Relaxed surfaces of Pb8Te (I4/mmm)

Miller indices refer to the conventional cell with roughly a = 10.5 Å, c = 5.2 Å. A slab's termination, or an adsorbate's site, needn't be the most stable one. Unless it was free, the lattice is the bulk crystal's, which may come from another functional.

A (211) slab (32 Pb and 4 Te atoms), relaxed in r2SCAN+rVV10 with the first 12 atoms held:
36
Lattice="7.7922 0 0 -2.4518 10.2787 0 0 0 26.9804" pbc="T T F"
Te 0 0 11.778
Pb -0.817 3.453 11.752
Pb 6.158 6.826 11.804
Pb 4.615 1.101 12.911
Pb 3.834 4.535 12.921
Pb 3.017 7.963 12.919
Pb 1.543 2.227 14.07
Pb 0.689 5.643 14.062
Pb -0.128 9.071 14.06
Te 6.158 3.327 15.203
Pb 5.34 6.78 15.177
Pb 4.523 10.153 15.229
Pb 2.677 5.954 7.003
Pb 2.944 2.573 7.501
Pb 1.216 9.175 7.548
Te -0.249 6.397 7.632
Pb -0.185 3.252 8.388
Pb -1.751 10.267 8.755
Pb 3.712 8.003 9.372
Pb 5.259 1.261 9.498
Pb 4.47 4.697 9.496
Pb 1.291 5.83 10.337
Pb 2.235 2.517 10.632
Pb 0.763 9.13 10.74
Pb 2.943 4.476 16.24
Pb 3.923 0.811 16.349
Pb 2.415 7.776 16.643
Pb 0.898 2.067 17.483
Pb -0.764 8.909 17.484
Pb -0.006 5.603 17.609
Pb 5.457 3.34 18.226
Pb 6.343 0.075 18.592
Te 3.955 7.209 19.348
Pb 2.49 4.431 19.433
Pb 3.214 0.754 19.479
Pb 1.029 7.653 19.977

A (411) slab (80 Pb and 10 Te atoms), relaxed in r2SCAN+rVV10 with the first 36 atoms held:
90
Lattice="10.5671 0 0 3.0549 22.9642 0 0 0 25.7583" pbc="T T F"
Pb 1.713 2.926 10.996
Pb 5.238 2.927 10.997
Pb 8.759 2.952 10.966
Pb 3.241 14.408 10.996
Pb 6.765 14.41 10.997
Pb 10.287 14.434 10.966
Te 0 0 11.749
Te 1.527 11.482 11.749
Pb 8.546 11.462 11.732
Pb 10.074 22.944 11.732
Pb 3.548 0.021 11.766
Pb 5.076 11.503 11.766
Pb 3.335 8.531 12.531
Pb 6.857 8.555 12.501
Pb 10.381 8.556 12.502
Pb 4.863 20.013 12.531
Pb 8.384 20.037 12.501
Pb 11.909 20.038 12.502
Pb 5.143 5.651 13.227
Pb 6.671 17.133 13.227
Pb 1.622 5.627 13.258
Pb 8.665 5.625 13.256
Pb 3.149 17.109 13.258
Pb 10.192 17.107 13.256
Pb 3.403 2.679 13.992
Te 6.951 2.699 14.01
Pb 10.5 2.72 14.027
Pb 4.93 14.161 13.992
Te 8.479 14.182 14.01
Pb 12.027 14.202 14.027
Pb 10.287 11.23 14.792
Pb 3.241 11.254 14.761
Pb 6.765 11.256 14.763
Pb 4.768 22.736 14.761
Pb 8.293 22.738 14.763
Pb 11.814 22.712 14.792
Pb 4.691 6.707 6.743
Te 7.44 5.556 6.917
Pb 1.543 5.914 7.603
Pb 7.011 2.809 8.109
Pb 10.548 3.126 8.158
Pb 3.538 3.294 8.155
Pb 5.015 14.6 8.185
Pb 11.999 14.645 8.191
Pb 8.477 14.747 8.165
Pb 1.871 0.408 8.782
Te 5.136 8.767 8.849
Pb 6.733 11.882 8.789
Pb 10.133 11.918 8.807
Pb 3.062 11.783 8.944
Pb 8.2 22.748 8.886
Pb 9.087 0.027 9.035
Te 6.572 20.131 9.279
Pb 1.527 8.654 9.567
Pb 3.3 20.173 9.609
Pb 10.276 20.263 9.628
Pb 8.632 8.776 9.673
Pb 7.147 5.796 9.977
Pb 3.712 6.146 10.069
Pb 4.956 17.243 10.124
Pb 12.091 17.304 10.256
Pb 8.511 17.409 10.26
Pb 10.472 5.813 10.355
Pb 8.574 8.368 15.403
Pb 3.023 19.737 15.498
Pb 10.01 19.842 15.502
Pb 6.577 19.903 15.634
Pb 4.767 8.035 15.689
Pb 1.332 8.386 15.782
Pb 10.414 5.406 16.086
Pb 11.825 16.883 16.13
Pb 8.234 16.973 16.149
Pb 6.952 5.528 16.191
Te 4.962 17.015 16.479
Pb 9.959 14.155 16.723
Pb 5.417 2.399 16.814
Te 3.342 5.415 16.91
Pb 3.333 14.397 16.872
Pb 1.745 2.299 16.969
Pb 8.913 2.264 16.952
Pb 6.607 13.774 16.977
Pb 4.941 10.888 17.604
Pb 8.498 11.056 17.6
Pb 12.035 11.373 17.649
Pb 3.056 22.399 17.594
Pb 6.519 22.546 17.573
Pb 10.102 22.501 17.567
Pb 6.936 8.268 18.155
Te 11.606 8.625 18.842
Pb 3.788 7.475 19.015

A (510) slab (96 Pb and 12 Te atoms), relaxed in r2SCAN+rVV10 with the first 42 atoms held:
108
Lattice="10.0941 0 0 2.5235 26.5809 0 0 0 26.6881" pbc="T T F"
Te 0 0 11.299
Te 5.047 0 11.299
Pb 2.524 8.84 11.268
Pb 7.571 8.84 11.268
Pb 5.047 17.741 11.33
Pb 10.094 17.741 11.33
Pb 5.047 3.406 11.981
Pb 10.094 3.406 11.981
Pb 2.524 12.299 11.96
Pb 7.571 12.299 11.96
Pb 5.047 21.128 11.983
Pb 10.094 21.128 11.983
Pb 5.047 6.818 12.663
Pb 10.094 6.818 12.663
Pb 2.524 15.676 12.66
Pb 7.571 15.676 12.66
Pb 5.047 24.505 12.683
Pb 10.094 24.505 12.683
Te 5.047 10.223 13.344
Te 10.094 10.223 13.344
Pb 2.524 19.063 13.313
Pb 7.571 19.063 13.313
Pb 2.524 1.384 13.375
Pb 7.571 1.384 13.375
Pb 2.524 4.771 14.028
Pb 7.571 4.771 14.028
Pb 5.047 13.629 14.025
Pb 10.094 13.629 14.025
Pb 2.524 22.523 14.005
Pb 7.571 22.523 14.005
Pb 2.524 8.148 14.728
Pb 7.571 8.148 14.728
Pb 5.047 17.041 14.708
Pb 10.094 17.041 14.708
Pb 2.524 25.9 14.705
Pb 7.571 25.9 14.705
Pb 5.047 2.706 15.358
Pb 10.094 2.706 15.358
Pb 2.524 11.607 15.42
Pb 7.571 11.607 15.42
Te 5.047 20.447 15.389
Te 10.094 20.447 15.389
Te 7.569 5.735 7.314
Pb 2.514 23.645 7.53
Pb 7.578 23.61 7.536
Pb 7.569 8.754 7.931
Pb 2.518 9.584 8.117
Pb 5.095 17.941 8.069
Pb 10.043 17.938 8.083
Pb 5.039 0.333 8.309
Pb 10.113 0.366 8.313
Te 7.569 16.072 8.584
Pb 5.031 21.478 8.575
Pb 10.108 21.499 8.569
Pb 5.172 4.123 8.705
Pb 9.968 4.118 8.707
Pb 7.56 12.95 8.725
Te 2.525 16.291 8.686
Pb 2.512 12.943 8.758
Pb 4.884 7.522 9.271
Pb 10.256 7.525 9.268
Pb 5.041 24.861 9.317
Pb 10.103 24.909 9.299
Pb 5.056 10.889 9.81
Pb 10.077 10.891 9.815
Pb 2.536 1.949 9.884
Pb 7.566 2.061 9.874
Pb 2.534 19.516 9.865
Pb 7.564 19.593 9.888
Pb 5.082 14.235 10.54
Pb 10.044 14.244 10.529
Pb 2.521 5.339 10.649
Pb 7.571 5.477 10.589
Pb 2.52 22.833 10.556
Pb 7.58 22.846 10.571
Pb 2.527 15.108 16.039
Pb 10.059 6.212 16.148
Pb 7.571 14.97 16.099
Pb 5.051 24.194 16.132
Pb 10.084 24.182 16.117
Pb 5.097 6.203 16.159
Pb 2.513 0.931 16.823
Pb 7.578 0.854 16.8
Pb 7.575 18.386 16.815
Pb 2.511 18.498 16.804
Pb 5.064 9.556 16.873
Pb 10.085 9.558 16.878
Pb 4.885 12.922 17.42
Pb 10.257 12.924 17.417
Pb 7.562 22.119 17.389
Pb 2.529 22.167 17.371
Pb 2.535 7.504 17.93
Te 2.522 4.156 18.002
Pb 7.581 7.497 17.963
Pb 5.173 16.329 17.981
Pb 9.969 16.324 17.984
Te 7.572 4.375 18.105
Pb 2.54 25.55 18.113
Pb 7.557 25.529 18.119
Pb 5.029 20.08 18.375
Pb 10.102 20.114 18.379
Pb 5.098 2.509 18.605
Pb 10.046 2.506 18.619
Pb 2.529 10.863 18.571
Pb 7.572 11.693 18.757
Pb 5.057 23.383 19.158
Pb 10.086 23.418 19.152
Te 7.572 14.712 19.374

A (312) slab (48 Pb and 6 Te atoms), relaxed in r2SCAN+rVV10 with the first 18 atoms held:
54
Lattice="7.7922 0 0 -3.269 17.5671 0 0 0 25.797" pbc="T T F"
Te 0 0 11.219
Pb 1.506 5.857 11.218
Pb 3.017 11.71 11.22
Pb 6.975 3.392 11.867
Pb 0.726 9.223 11.897
Pb 2.2 15.073 11.887
Pb 4.615 0.859 12.545
Pb 6.158 6.69 12.575
Pb -0.128 12.575 12.555
Pb 3.834 4.225 13.224
Te 5.34 10.081 13.223
Pb -0.945 15.938 13.222
Pb 1.543 1.737 13.901
Pb 3.017 7.588 13.89
Pb 4.523 13.473 13.871
Pb 2.163 10.94 14.549
Pb 0.689 5.09 14.559
Pb 3.706 16.771 14.579
Pb 4.527 9.03 7.517
Te -1.51 15.159 7.572
Pb 3.061 3.347 7.659
Pb 2.267 6.624 8.037
Pb 3.792 12.336 8.032
Pb 0.769 0.553 8.261
Te -0.889 7.22 8.569
Pb 2.986 15.551 8.624
Pb 0 4.072 8.658
Pb 1.486 10.05 8.71
Pb 0.704 13.252 9.172
Pb 5.475 1.773 9.259
Pb -1.587 10.752 9.81
Pb 0.122 16.811 9.81
Pb 4.692 5.125 9.851
Pb -2.438 14.149 10.433
Pb 3.76 8.351 10.565
Pb 2.339 2.543 10.662
Pb -0.209 8.424 15.126
Pb 1.376 14.372 15.203
Te 6.287 2.725 15.607
Pb 5.182 5.935 15.852
Pb -0.809 11.894 15.88
Pb 0.396 17.509 15.944
Pb 2.8 3.422 16.616
Pb -1.987 15.027 16.596
Pb 4.337 9.466 16.676
Pb 2.092 6.789 17.068
Pb 0.683 0.912 17.168
Pb 1.177 9.957 17.685
Pb 2.852 16.199 17.687
Pb -0.11 4.264 17.935
Te 4.47 12.316 18.002
Pb -0.996 7.576 18.131
Pb 5.219 1.807 18.244
Pb 1.59 13.167 18.165
